Relaxed surfaces of TaNb4S4 (Pm)

Miller indices refer to the conventional cell with roughly a = 5.7 Å, b = 3.3 Å, c = 15.7 Å, beta = 96.9°. A slab's termination, or an adsorbate's site, needn't be the most stable one. Unless it was free, the lattice is the bulk crystal's, which may come from another functional.

A (110) slab (32 Nb, 32 S and 8 Ta atoms), relaxed in r2SCAN with the first 28 atoms held:
72
Lattice="6.5175 0 0 -1.4843 15.7106 0 0 0 25.7433" pbc="T T F"
Nb 0.142 2.208 11.131
Nb 3.403 2.211 11.132
Nb 0.073 5.561 11.274
Nb 3.362 5.557 11.29
Nb 3.251 8.898 11.408
Nb 0.189 8.887 11.521
Nb 0.077 12.225 11.638
Nb 3.367 12.222 11.656
Ta 0.044 15.577 11.802
Ta 3.305 15.581 11.803
S 1.73 7.128 12.313
S 4.979 7.199 12.311
S 1.709 13.899 12.669
S 4.962 13.913 12.666
S 3.377 3.738 13.077
S 0.113 3.753 13.074
S 3.359 10.438 13.431
S 0.091 10.509 13.429
Nb 1.783 2.058 13.944
Nb 5.04 2.055 13.943
Nb 1.742 5.404 14.103
Nb 4.971 5.408 14.086
Nb 1.631 8.745 14.22
Nb 5.087 8.734 14.333
Nb 1.747 12.069 14.468
Nb 4.975 12.072 14.45
Ta 1.685 15.428 14.615
Ta 4.942 15.424 14.614
S 0.07 4.082 7.332
S 3.334 4.133 7.372
S 3.356 10.83 7.729
S 0.086 10.777 7.775
Nb 1.729 2.424 8.43
Nb 4.969 2.417 8.422
Nb 1.615 5.565 8.668
Nb 5.05 5.578 8.672
Nb 4.875 9.149 8.847
Nb 1.805 9.162 8.856
Nb 1.742 12.313 9.04
Nb 4.974 12.299 9.06
Ta 3.209 0.202 9.239
Ta 6.467 0.206 9.234
S 3.336 7.274 9.325
S 0.09 7.39 9.336
S 0.091 14.076 9.705
S 3.356 14.08 9.73
S 1.744 3.869 10.321
S 4.997 3.864 10.312
S 1.71 10.648 10.675
S 4.984 10.588 10.692
S 0.111 6.994 15.071
S 3.354 7.055 15.051
S 0.077 13.774 15.4
S 3.341 13.779 15.409
S 4.959 3.577 16.023
S 1.706 3.589 16.052
S 1.723 10.246 16.401
S 4.995 10.389 16.416
Nb 0.063 1.759 16.554
Nb 3.32 1.756 16.555
Nb 0.056 5.338 16.709
Nb 3.358 5.354 16.688
Nb -0.012 8.486 16.89
Nb 3.472 8.501 16.898
Nb 0.215 12.082 17.061
Nb 3.266 12.07 17.056
Ta 0.1 15.239 17.261
Ta 3.378 15.248 17.267
S 4.971 6.82 18.027
S 1.724 6.879 17.964
S 4.998 13.571 18.349
S 1.744 13.62 18.393

A (10-1) slab (16 Nb, 16 S and 4 Ta atoms), relaxed in r2SCAN with the first 13 atoms held:
36
Lattice="3.2488 0 0 0 16.1741 0 0 0 25.8072" pbc="T T F"
Nb 1.624 13.659 11.31
Nb 0 3.255 11.57
S 0 11.841 11.781
S 1.624 8.386 11.875
Nb 0 6.52 12.252
S 0 1.116 12.93
S 1.624 4.664 12.877
Nb 0 9.73 13.19
Ta 1.624 15.502 13.421
Nb 0 12.967 14.051
Nb 1.624 2.573 14.275
S 1.624 11.166 14.532
S 0 7.631 14.587
S 0 2.505 7.421
Ta 1.624 0.685 8.181
Nb 0 11.063 8.157
Nb 0 14.561 8.644
S 0 8.763 8.794
S 1.624 12.729 8.853
Nb 1.624 3.733 8.997
Nb 1.624 7.166 9.831
S 0 5.309 9.977
Nb 1.624 10.368 10.179
S 1.624 1.756 10.298
Ta 0 16.147 10.764
Nb 1.624 5.798 15.267
S 0 3.945 15.53
S 1.624 0.379 15.812
Nb 1.624 9.099 15.828
Ta 0 14.672 16.067
Nb 1.624 12.29 16.629
Nb 0 1.996 16.849
S 0 10.452 17.355
Nb 0 5.146 17.545
S 1.624 6.996 17.503
S 1.624 3.258 18.364

A (10-2) slab (24 Nb, 24 S and 6 Ta atoms), relaxed in r2SCAN with the first 21 atoms held:
54
Lattice="3.2488 0 0 0 18.3853 0 0 0 28.9706" pbc="T T F"
Ta 0 12.541 11.801
S 1.624 14.407 11.879
Nb 0 5.632 12.271
S 0 17.746 12.827
Nb 1.624 1.259 13.025
S 0 3.212 12.979
Nb 0 15.372 13.615
S 1.624 6.603 13.98
Nb 0 8.465 14.058
Ta 1.624 11.072 14.212
S 0 12.925 14.276
Nb 1.624 4.174 14.65
Nb 0 18.286 15.239
S 1.624 16.328 15.283
S 1.624 1.794 15.436
Nb 1.624 13.916 15.994
S 0 5.12 16.376
Nb 1.624 6.996 16.468
Ta 0 9.595 16.622
S 1.624 11.461 16.7
Nb 0 2.686 17.092
S 0 5.992 7.738
Nb 0 8.418 7.758
S 0 2.254 7.889
Nb 1.624 4.07 8.303
S 1.624 9.786 8.972
Nb 0 18.294 9.074
S 0 15.855 9.153
Nb 0 11.611 9.345
Nb 1.624 7.175 9.465
Ta 1.624 13.963 9.546
Nb 0 2.933 10.355
S 1.624 0.962 10.497
S 1.624 4.861 10.56
Nb 1.624 16.884 11.071
S 0 8.034 11.429
Nb 1.624 9.906 11.654
S 0 14.759 17.663
S 0 0.24 17.859
Nb 1.624 16.674 17.937
Nb 0 12.415 18.536
S 1.624 3.718 18.761
Nb 0 5.596 18.785
Ta 1.624 8.175 19.001
S 0 10.005 19.11
Nb 1.624 1.347 19.449
Nb 0 15.38 19.958
S 1.624 13.352 20.333
S 1.624 17.173 20.421
Nb 1.624 10.908 20.632
Nb 1.624 4.208 21.091
Ta 0 6.632 21.242
S 0 2.224 21.272
S 1.624 8.469 21.58

A (20-1) slab (32 Nb, 32 S and 8 Ta atoms), relaxed in r2SCAN with the first 28 atoms held:
72
Lattice="3.2488 0 0 0 31.4536 0 0 0 25.9978" pbc="T T F"
Ta 1.624 15.72 11.063
Ta 0 31.443 11.065
Nb 1.624 19.065 11.338
Nb 0 3.337 11.374
Nb 0 6.671 11.476
Nb 1.624 22.387 11.703
Nb 0 9.996 11.841
Nb 1.624 25.722 11.806
Nb 0 13.334 12.125
Nb 1.624 29.064 12.123
S 1.624 4.953 12.416
S 0 20.609 12.4
S 1.624 11.644 12.912
S 0 27.356 12.904
S 0 1.468 13.086
S 1.624 17.209 13.093
S 0 8.173 13.582
S 1.624 23.97 13.598
Ta 0 15.516 13.882
Ta 1.624 31.247 13.881
Nb 1.624 3.138 14.156
Nb 0 18.864 14.192
Nb 0 22.198 14.294
Nb 1.624 6.46 14.521
Nb 1.624 9.796 14.624
Nb 0 25.523 14.659
Nb 1.624 13.137 14.941
Nb 0 28.861 14.943
S 0 1.874 7.403
S 1.624 17.601 7.398
S 0 8.65 7.89
S 1.624 24.308 7.934
Ta 1.624 0.205 8.464
Ta 0 15.926 8.459
Nb 1.624 3.378 8.741
Nb 0 19.106 8.737
Nb 1.624 6.976 8.963
Nb 0 22.669 9.034
Nb 1.624 10.121 9.215
Nb 0 25.811 9.239
Nb 1.624 13.686 9.344
Nb 0 29.415 9.339
S 0 5.136 9.394
S 1.624 20.838 9.439
S 0 11.87 9.926
S 1.624 27.585 9.908
S 1.624 1.658 10.348
S 0 17.376 10.338
S 1.624 8.41 10.823
S 0 24.115 10.869
S 1.624 20.461 15.129
S 0 4.714 15.174
S 0 11.47 15.672
S 1.624 27.207 15.682
S 1.624 1.241 16.051
S 0 16.978 16.069
S 1.624 7.984 16.611
Ta 1.624 15.153 16.635
S 0 23.738 16.561
Ta 0 30.884 16.63
Nb 0 2.994 16.78
Nb 1.624 18.759 16.757
Nb 0 6.143 17.033
Nb 1.624 21.906 16.96
Nb 0 9.75 17.273
Nb 1.624 25.477 17.277
Nb 0 12.924 17.578
Nb 1.624 28.658 17.583
S 1.624 4.462 18.105
S 0 20.26 18.061
S 1.624 11.203 18.612
S 0 26.931 18.616

A (20-5) slab (40 Nb, 40 S and 10 Ta atoms), relaxed in r2SCAN with the first 28 atoms held:
90
Lattice="3.2488 0 0 0 40.0086 0 0 0 24.8466" pbc="T T F"
Ta 1.624 13.059 10.449
Ta 0 33.06 10.449
S 1.624 3.701 10.546
S 0 23.656 10.493
S 0 14.891 10.736
S 1.624 34.902 10.75
S 0 6.889 11.881
S 1.624 26.902 11.896
S 1.624 18.147 12.146
S 0 38.102 12.094
Nb 1.624 8.74 12.198
Nb 0 28.741 12.197
Nb 0 4.387 12.298
Nb 0 20.097 12.338
Nb 1.624 24.41 12.269
Nb 1.624 39.963 12.52
Nb 1.624 15.668 12.561
Nb 0 35.651 12.59
S 0 1.899 12.709
Ta 0 11.302 12.664
Ta 1.624 31.311 12.665
S 1.624 21.953 12.762
S 1.624 13.145 12.966
S 0 33.143 12.952
S 1.624 5.144 14.111
S 0 25.141 14.096
S 0 16.345 14.309
S 1.624 36.399 14.362
S 0 10.442 7.405
S 1.624 30.43 7.409
S 0 1.631 7.57
S 1.624 21.625 7.574
Nb 1.624 12.245 7.906
Nb 0 32.236 7.91
S 1.624 25.431 8.038
S 0 5.442 8.05
Nb 0 7.913 8.069
Nb 1.624 27.9 8.074
Nb 1.624 3.392 8.199
S 1.624 16.604 8.249
Nb 0 23.397 8.169
S 0 36.613 8.231
Ta 0 14.645 8.369
Nb 1.624 19.069 8.35
Ta 1.624 34.653 8.377
Nb 0 39.082 8.419
S 1.624 8.634 9.671
S 0 28.615 9.676
Nb 1.624 6.173 9.932
S 0 19.855 9.877
Nb 0 10.456 10.006
Nb 0 26.146 9.959
Nb 1.624 30.448 10.004
S 1.624 39.928 9.953
Nb 0 1.865 10.106
Nb 1.624 21.79 10.138
Nb 1.624 37.446 10.219
Nb 0 17.417 10.28
Nb 0 7.038 14.343
Nb 1.624 27.037 14.349
Nb 1.624 2.632 14.589
Nb 0 22.609 14.657
Nb 0 38.268 14.723
Ta 1.624 9.604 14.846
Nb 1.624 18.183 14.752
Ta 0 29.617 14.849
Nb 0 13.89 14.913
S 0 20.125 14.904
Nb 1.624 33.922 14.886
S 1.624 0.191 14.981
S 0 11.419 15.176
S 1.624 31.443 15.171
Nb 1.624 20.967 16.442
Nb 0 0.974 16.51
Nb 1.624 5.413 16.485
Nb 0 25.413 16.479
S 0 3.43 16.584
S 1.624 23.425 16.606
Nb 0 16.658 16.656
Nb 1.624 36.661 16.686
Nb 1.624 12.153 16.776
S 1.624 14.616 16.802
Nb 0 32.173 16.77
S 0 34.634 16.815
Ta 0 7.824 16.881
Ta 1.624 27.84 16.88
S 1.624 18.416 17.288
S 0 38.431 17.286
S 1.624 9.606 17.431
S 0 29.624 17.429

A (10-1) slab (16 Nb, 16 S and 4 Ta atoms), relaxed in RPBE with the first 24 atoms held:
36
Lattice="3.2681 0 0 0 16.3339 0 0 0 25.7828" pbc="T T F"
S 0 9.087 6.145
Nb 1.634 7.232 7.016
S 0 5.383 7.115
S 1.634 1.809 7.166
Nb 1.634 10.373 7.666
Ta 0 0.006 7.959
Nb 1.634 13.931 8.452
Nb 0 3.238 8.716
S 0 12.019 8.673
S 1.634 8.44 9.027
Nb 0 6.569 9.447
S 0 1.149 10.043
S 1.634 4.687 9.952
Nb 0 9.839 10.252
Ta 1.634 15.666 10.535
Nb 0 13.112 11.109
Nb 1.634 2.625 11.39
S 1.634 11.294 11.595
S 0 7.769 11.688
Nb 1.634 5.892 12.193
S 0 4.009 12.696
S 1.634 0.472 12.787
Nb 1.634 9.162 12.996
Ta 0 14.989 13.279
Nb 1.634 12.468 13.776
Nb 0 2.008 14.312
S 0 10.673 14.271
S 1.634 7.102 14.585
Nb 0 5.23 14.737
Nb 0 8.692 15.593
S 1.634 3.589 15.747
S 0 15.957 15.688
Ta 1.634 14.095 15.885
Nb 1.634 1.278 16.417
Nb 0 11.755 16.409
S 1.634 9.895 17.175

A (10-1) slab (16 Nb, 16 S and 4 Ta atoms), relaxed in RPBE with the first 25 atoms held:
36
Lattice="3.2681 0 0 0 16.3339 0 0 0 25.7828" pbc="T T F"
S 1.634 9.855 6.084
Nb 0 11.727 6.832
Nb 1.634 1.275 6.87
Ta 1.634 14.076 7.358
S 1.634 3.59 7.528
S 0 15.939 7.58
Nb 0 8.665 7.674
Nb 0 5.226 8.544
S 1.634 7.094 8.703
Nb 0 2.007 8.964
S 0 10.648 8.982
Nb 1.634 12.435 9.43
Ta 0 14.989 10.004
Nb 1.634 9.162 10.287
S 1.634 0.472 10.496
S 0 4.009 10.587
Nb 1.634 5.892 11.09
S 0 7.769 11.595
S 1.634 11.294 11.688
Nb 1.634 2.625 11.893
Nb 0 13.112 12.174
Ta 1.634 15.666 12.748
Nb 0 9.839 13.031
S 0 1.149 13.24
S 1.634 4.687 13.33
Nb 0 6.542 13.938
S 1.634 8.431 14.273
Nb 0 3.233 14.574
S 0 12.019 14.609
Nb 1.634 13.929 14.831
Ta 0 0.004 15.325
Nb 1.634 10.376 15.621
S 1.634 1.807 16.121
S 0 5.37 16.219
Nb 1.634 7.232 16.303
S 0 9.104 17.151

A (110) slab (24 Nb, 24 S and 6 Ta atoms), relaxed in RPBE with the first 22 atoms held:
54
Lattice="6.5291 0 0 -1.5048 15.8819 0 0 0 22.9841" pbc="T T F"
S 0.064 14.203 9.884
S 3.329 14.203 9.884
S 1.711 3.946 10.275
S 4.976 3.946 10.275
S 1.701 10.744 10.642
S 4.966 10.744 10.642
Nb 0.107 2.247 11.144
Nb 3.372 2.247 11.144
Nb 0.066 5.626 11.305
Nb 3.33 5.626 11.305
Nb 0.069 8.988 11.492
Nb 3.332 8.988 11.491
Nb 0.072 12.347 11.677
Nb 3.337 12.347 11.678
Ta 0.037 15.745 11.843
Ta 3.301 15.745 11.843
S 1.702 7.237 12.341
S 4.967 7.238 12.341
S 1.693 14.048 12.709
S 4.957 14.048 12.709
S 0.075 3.791 13.1
S 3.34 3.791 13.1
S 0.045 4.144 7.302
S 3.31 4.144 7.302
S 0.065 10.962 7.693
S 3.33 10.962 7.693
Nb 1.684 2.439 8.415
Nb 4.949 2.439 8.415
Nb 1.685 5.653 8.607
Nb 4.95 5.653 8.607
Nb 1.695 9.28 8.797
Nb 4.958 9.28 8.797
Nb 1.7 12.463 9.015
Nb 4.965 12.463 9.015
Ta 3.206 0.211 9.265
Ta 6.471 0.211 9.265
S 0.059 7.431 9.334
S 3.323 7.43 9.334
S 0.082 10.558 13.646
S 3.346 10.557 13.646
Nb 1.695 1.916 13.752
Nb 4.96 1.916 13.752
Nb 1.706 5.523 13.965
Nb 4.971 5.523 13.965
Nb 1.71 8.705 14.188
Nb 4.976 8.705 14.188
Nb 1.721 12.328 14.372
Nb 4.985 12.328 14.372
Ta 1.735 15.574 14.545
Ta 4.999 15.574 14.545
S 0.075 7.028 15.288
S 3.34 7.028 15.288
S 0.097 13.882 15.669
S 3.361 13.882 15.669

A (110) slab (24 Nb, 24 S and 6 Ta atoms), relaxed in RPBE with the first 32 atoms held:
54
Lattice="6.5291 0 0 -1.5048 15.8819 0 0 0 22.9841" pbc="T T F"
S 0.097 13.882 6.066
S 3.361 13.882 6.065
S 0.075 7.028 6.446
S 3.34 7.028 6.446
Ta 1.735 15.574 7.189
Ta 4.999 15.574 7.189
Nb 1.721 12.328 7.362
Nb 4.985 12.328 7.362
Nb 1.71 8.705 7.546
Nb 4.976 8.705 7.546
Nb 1.706 5.523 7.769
Nb 4.971 5.523 7.769
Nb 1.695 1.916 7.982
Nb 4.96 1.916 7.982
S 0.082 10.558 8.088
S 3.346 10.557 8.088
S 0.075 3.791 8.634
S 3.34 3.791 8.634
S 1.693 14.048 9.025
S 4.957 14.048 9.025
S 1.702 7.237 9.393
S 4.967 7.238 9.393
Ta 0.037 15.745 9.891
Ta 3.301 15.745 9.891
Nb 0.072 12.347 10.057
Nb 3.337 12.347 10.057
Nb 0.069 8.988 10.243
Nb 3.332 8.988 10.244
Nb 0.066 5.626 10.429
Nb 3.33 5.626 10.429
Nb 0.107 2.247 10.591
Nb 3.372 2.247 10.591
S 1.704 10.723 11.027
S 4.968 10.723 11.027
S 1.715 3.92 11.424
S 4.98 3.92 11.424
S 0.081 14.219 12.025
S 3.346 14.219 12.025
S 0.066 7.42 12.391
S 3.331 7.419 12.391
Ta 3.219 0.235 12.493
Ta 6.483 0.235 12.493
Nb 1.714 12.418 12.704
Nb 4.979 12.418 12.704
Nb 1.704 9.273 12.904
Nb 4.967 9.273 12.904
Nb 1.692 5.641 13.1
Nb 4.957 5.641 13.1
Nb 1.695 2.465 13.319
Nb 4.96 2.465 13.319
S 0.075 10.919 14.023
S 3.34 10.92 14.024
S 0.053 4.16 14.427
S 3.318 4.16 14.427

A (110) slab with H added as an adsorbate (1 H, 24 Nb, 24 S and 6 Ta atoms), relaxed in RPBE with the first 32 atoms held:
55
Lattice="6.5291 0 0 -1.5048 15.8819 0 0 0 22.9841" pbc="T T F"
S 0.045 4.144 6.052
S 3.31 4.144 6.052
S 0.065 10.962 6.443
S 3.33 10.962 6.443
Nb 1.684 2.439 7.165
Nb 4.949 2.439 7.165
Nb 1.685 5.653 7.357
Nb 4.95 5.653 7.357
Nb 1.695 9.28 7.547
Nb 4.958 9.28 7.547
Nb 1.7 12.463 7.765
Nb 4.965 12.463 7.765
Ta 3.206 0.211 8.015
Ta 6.471 0.211 8.015
S 0.059 7.431 8.084
S 3.323 7.43 8.084
S 0.064 14.203 8.634
S 3.329 14.203 8.634
S 1.711 3.946 9.025
S 4.976 3.946 9.025
S 1.701 10.744 9.392
S 4.966 10.744 9.392
Nb 0.107 2.247 9.894
Nb 3.372 2.247 9.894
Nb 0.066 5.626 10.055
Nb 3.33 5.626 10.055
Nb 0.069 8.988 10.242
Nb 3.332 8.988 10.241
Nb 0.072 12.347 10.427
Nb 3.337 12.347 10.428
Ta 0.037 15.745 10.593
Ta 3.301 15.745 10.593
S 1.698 7.26 11.026
S 4.964 7.262 11.027
S 1.687 14.048 11.393
S 4.951 14.055 11.405
S 0.062 3.768 12.023
S 3.32 3.813 11.978
S 0.072 10.555 12.376
S 3.33 10.57 12.399
Nb 4.974 1.934 12.541
Nb 1.693 1.933 12.552
Nb 1.674 5.565 12.705
Nb 4.959 5.564 12.703
Nb 1.702 8.703 12.907
Nb 4.954 8.71 12.908
Nb 1.678 12.337 13.09
Nb 4.996 12.329 13.087
Ta 1.659 15.488 13.285
Ta 4.929 15.533 13.276
H 3.321 1.49 13.712
S 0.059 7.074 14.026
S 3.327 7.058 14.016
S 0.07 13.868 14.399
S 3.343 13.872 14.4

A (110) slab with H added as an adsorbate (1 H, 24 Nb, 24 S and 6 Ta atoms), relaxed in RPBE with the first 32 atoms held:
55
Lattice="6.5291 0 0 -1.5048 15.8819 0 0 0 22.9841" pbc="T T F"
S 0.097 13.882 6.066
S 3.361 13.882 6.065
S 0.075 7.028 6.446
S 3.34 7.028 6.446
Ta 1.735 15.574 7.189
Ta 4.999 15.574 7.189
Nb 1.721 12.328 7.362
Nb 4.985 12.328 7.362
Nb 1.71 8.705 7.546
Nb 4.976 8.705 7.546
Nb 1.706 5.523 7.769
Nb 4.971 5.523 7.769
Nb 1.695 1.916 7.982
Nb 4.96 1.916 7.982
S 0.082 10.558 8.088
S 3.346 10.557 8.088
S 0.075 3.791 8.634
S 3.34 3.791 8.634
S 1.693 14.048 9.025
S 4.957 14.048 9.025
S 1.702 7.237 9.393
S 4.967 7.238 9.393
Ta 0.037 15.745 9.891
Ta 3.301 15.745 9.891
Nb 0.072 12.347 10.057
Nb 3.337 12.347 10.057
Nb 0.069 8.988 10.243
Nb 3.332 8.988 10.244
Nb 0.066 5.626 10.429
Nb 3.33 5.626 10.429
Nb 0.107 2.247 10.591
Nb 3.372 2.247 10.591
S 1.704 10.725 11.026
S 4.968 10.724 11.029
S 1.716 3.925 11.416
S 4.981 3.924 11.423
S 0.07 14.186 11.969
S 3.33 14.222 12.013
S 0.073 7.426 12.394
S 3.33 7.432 12.39
Ta 3.216 0.199 12.492
Ta 6.43 0.198 12.485
Nb 1.724 12.426 12.704
Nb 4.963 12.424 12.704
Nb 1.7 9.288 12.907
Nb 4.975 9.279 12.909
Nb 1.706 5.644 13.094
Nb 4.952 5.653 13.092
Nb 1.742 2.504 13.327
Nb 5.006 2.483 13.322
H 1.576 0.569 13.639
S 0.071 10.932 14.02
S 3.34 10.922 14.031
S 0.062 4.171 14.416
S 3.332 4.173 14.419

A (110) slab with H added as an adsorbate (1 H, 24 Nb, 24 S and 6 Ta atoms), relaxed in RPBE with the first 32 atoms held:
55
Lattice="6.5291 0 0 -1.5048 15.8819 0 0 0 22.9841" pbc="T T F"
S 0.045 4.144 6.052
S 3.31 4.144 6.052
S 0.065 10.962 6.443
S 3.33 10.962 6.443
Nb 1.684 2.439 7.165
Nb 4.949 2.439 7.165
Nb 1.685 5.653 7.357
Nb 4.95 5.653 7.357
Nb 1.695 9.28 7.547
Nb 4.958 9.28 7.547
Nb 1.7 12.463 7.765
Nb 4.965 12.463 7.765
Ta 3.206 0.211 8.015
Ta 6.471 0.211 8.015
S 0.059 7.431 8.084
S 3.323 7.43 8.084
S 0.064 14.203 8.634
S 3.329 14.203 8.634
S 1.711 3.946 9.025
S 4.976 3.946 9.025
S 1.701 10.744 9.392
S 4.966 10.744 9.392
Nb 0.107 2.247 9.894
Nb 3.372 2.247 9.894
Nb 0.066 5.626 10.055
Nb 3.33 5.626 10.055
Nb 0.069 8.988 10.242
Nb 3.332 8.988 10.241
Nb 0.072 12.347 10.427
Nb 3.337 12.347 10.428
Ta 0.037 15.745 10.593
Ta 3.301 15.745 10.593
S 1.699 7.265 11.029
S 4.964 7.266 11.028
S 1.688 14.047 11.406
S 4.949 14.046 11.409
S 0.065 3.779 12.014
S 3.33 3.794 12.01
S 0.069 10.512 12.347
S 3.333 10.604 12.407
Nb 1.721 1.94 12.486
Nb 4.973 1.91 12.504
Nb 1.673 5.572 12.705
Nb 4.97 5.57 12.702
Nb 1.759 8.714 12.913
Nb 4.9 8.714 12.913
Nb 1.611 12.311 13.089
Nb 5.063 12.31 13.093
Ta 1.697 15.496 13.305
Ta 4.914 15.499 13.303
H 1.581 0.665 13.951
S 3.328 7.035 14.032
S 0.062 7.089 14.012
S 0.076 13.841 14.431
S 3.339 13.869 14.386

A (110) slab (24 Nb, 24 S and 6 Ta atoms), relaxed in RPBE with the first 32 atoms held:
54
Lattice="6.5291 0 0 -1.5048 15.8819 0 0 0 22.9841" pbc="T T F"
S 0.045 4.144 6.052
S 3.31 4.144 6.052
S 0.065 10.962 6.443
S 3.33 10.962 6.443
Nb 1.684 2.439 7.165
Nb 4.949 2.439 7.165
Nb 1.685 5.653 7.357
Nb 4.95 5.653 7.357
Nb 1.695 9.28 7.547
Nb 4.958 9.28 7.547
Nb 1.7 12.463 7.765
Nb 4.965 12.463 7.765
Ta 3.206 0.211 8.015
Ta 6.471 0.211 8.015
S 0.059 7.431 8.084
S 3.323 7.43 8.084
S 0.064 14.203 8.634
S 3.329 14.203 8.634
S 1.711 3.946 9.025
S 4.976 3.946 9.025
S 1.701 10.744 9.392
S 4.966 10.744 9.392
Nb 0.107 2.247 9.894
Nb 3.372 2.247 9.894
Nb 0.066 5.626 10.055
Nb 3.33 5.626 10.055
Nb 0.069 8.988 10.242
Nb 3.332 8.988 10.241
Nb 0.072 12.347 10.427
Nb 3.337 12.347 10.428
Ta 0.037 15.745 10.593
Ta 3.301 15.745 10.593
S 1.699 7.263 11.023
S 4.963 7.263 11.023
S 1.69 14.06 11.41
S 4.952 14.06 11.41
S 0.05 3.783 12.037
S 3.314 3.786 12.04
S 0.072 10.559 12.38
S 3.337 10.576 12.396
Nb 1.679 1.887 12.528
Nb 4.944 1.888 12.528
Nb 1.682 5.577 12.705
Nb 4.958 5.577 12.705
Nb 1.707 8.714 12.903
Nb 4.954 8.714 12.904
Nb 1.691 12.339 13.096
Nb 4.999 12.339 13.097
Ta 1.72 15.544 13.286
Ta 4.98 15.543 13.286
S 0.061 7.081 14.019
S 3.325 7.071 14.022
S 0.086 13.87 14.41
S 3.35 13.86 14.404

A (10-2) slab (16 Nb, 16 S and 4 Ta atoms), relaxed in RPBE with the first 14 atoms held:
36
Lattice="3.2681 0 0 0 18.5201 0 0 0 24.2251" pbc="T T F"
S 1.634 0.946 10.477
Nb 0 2.894 10.552
S 1.634 4.836 10.628
Nb 1.634 17.071 11.239
S 0 8.23 11.584
Nb 1.634 10.11 11.658
Ta 0 12.72 11.867
S 1.634 14.601 11.935
Nb 0 5.779 12.29
S 0 18.006 12.897
Nb 1.634 1.433 12.974
S 0 3.376 13.048
Nb 0 15.611 13.659
S 1.634 6.77 14.004
S 0 2.318 7.947
S 0 6.069 7.885
Nb 0 8.49 7.875
Nb 1.634 4.141 8.361
S 1.634 9.929 8.98
Nb 0 18.496 9.038
S 0 16.038 9.201
Nb 0 11.768 9.368
Ta 1.634 14.135 9.583
Nb 1.634 7.211 9.663
Nb 0 8.677 14.008
Ta 1.634 11.296 14.223
S 0 13.177 14.348
Nb 1.634 4.397 14.697
Nb 0 0.044 15.179
S 1.634 16.56 15.545
S 1.634 1.863 15.561
Nb 1.634 14.099 15.843
Nb 1.634 7.31 16.331
S 0 5.315 16.537
Ta 0 9.782 16.469
S 1.634 11.642 16.817

A (10-2) slab (16 Nb, 16 S and 4 Ta atoms), relaxed in RPBE with the first 22 atoms held:
36
Lattice="3.2681 0 0 0 18.5201 0 0 0 24.2251" pbc="T T F"
S 0 6.069 6.635
Nb 0 8.49 6.625
S 0 2.318 6.697
Nb 1.634 4.141 7.111
S 1.634 9.929 7.73
Nb 0 18.496 7.788
S 0 16.038 7.951
Nb 0 11.768 8.118
Ta 1.634 14.135 8.333
Nb 1.634 7.211 8.413
S 1.634 0.946 9.227
Nb 0 2.894 9.302
S 1.634 4.836 9.378
Nb 1.634 17.071 9.989
S 0 8.23 10.334
Nb 1.634 10.11 10.408
Ta 0 12.72 10.617
S 1.634 14.601 10.685
Nb 0 5.779 11.04
S 0 18.006 11.647
Nb 1.634 1.433 11.724
S 0 3.376 11.798
Nb 0 15.648 12.515
S 1.634 6.818 12.698
Nb 0 8.711 12.746
Ta 1.634 11.316 12.979
S 0 13.195 13.11
Nb 1.634 4.431 13.426
Nb 0 0.075 13.931
S 1.634 1.891 14.309
S 1.634 16.58 14.336
Nb 1.634 14.11 14.617
Nb 1.634 7.327 15.043
Ta 0 9.796 15.212
S 0 5.343 15.257
S 1.634 11.651 15.575

A (10-2) slab with H added as an adsorbate (1 H, 32 Nb, 32 S and 8 Ta atoms), relaxed in RPBE with the first 46 atoms held:
73
Lattice="6.5362 0 0 0 18.5201 0 0 0 24.2251" pbc="T T F"
S 1.634 11.642 6.158
S 4.902 11.642 6.158
S 0 5.315 6.438
S 3.268 5.315 6.438
Ta 0 9.782 6.506
Ta 3.268 9.782 6.506
Nb 1.634 7.31 6.644
Nb 4.902 7.31 6.644
Nb 1.634 14.099 7.132
Nb 4.902 14.099 7.132
S 1.634 1.863 7.414
S 4.902 1.863 7.414
S 1.634 16.56 7.43
S 4.902 16.56 7.43
Nb 0 0.044 7.796
Nb 3.268 0.044 7.796
Nb 1.634 4.397 8.278
Nb 4.902 4.397 8.278
S 0 13.177 8.627
S 3.268 13.177 8.627
Ta 1.634 11.296 8.752
Ta 4.902 11.296 8.752
S 1.634 6.77 8.971
S 4.902 6.77 8.971
Nb 0 8.677 8.967
Nb 3.268 8.677 8.967
Nb 0 15.611 9.316
Nb 3.268 15.611 9.316
S 0 3.376 9.927
S 3.268 3.376 9.927
Nb 1.634 1.433 10.001
Nb 4.902 1.433 10.001
S 0 18.006 10.078
S 3.268 18.006 10.078
Nb 0 5.779 10.685
Nb 3.268 5.779 10.685
S 1.634 14.601 11.04
S 4.902 14.601 11.04
Ta 0 12.72 11.108
Ta 3.268 12.72 11.108
Nb 1.634 10.11 11.317
Nb 4.902 10.11 11.317
S 0 8.23 11.391
S 3.268 8.23 11.391
Nb 1.634 17.071 11.736
Nb 4.902 17.071 11.736
S 1.634 4.913 12.356
S 4.902 4.914 12.362
S 1.634 0.969 12.483
S 4.902 0.973 12.482
Nb 0.005 2.958 12.536
Nb 3.263 2.958 12.536
Nb 1.634 7.277 13.27
Nb 4.902 7.296 13.289
Ta 1.633 14.125 13.393
Ta 4.902 14.129 13.392
Nb 3.28 11.728 13.598
Nb 6.525 11.728 13.598
S 0 16.048 13.767
S 3.266 16.048 13.767
S 1.634 9.865 13.879
Nb 3.271 18.517 13.943
Nb 6.534 18.517 13.943
S 4.902 9.805 14.011
Nb 1.634 4.222 14.638
Nb 4.902 4.234 14.642
S 3.27 2.39 15.05
S 6.534 2.39 15.049
S 3.272 6.227 15.029
S 6.532 6.227 15.029
Nb 0.126 8.644 15.284
Nb 3.143 8.644 15.284
H 1.634 8.455 16.546
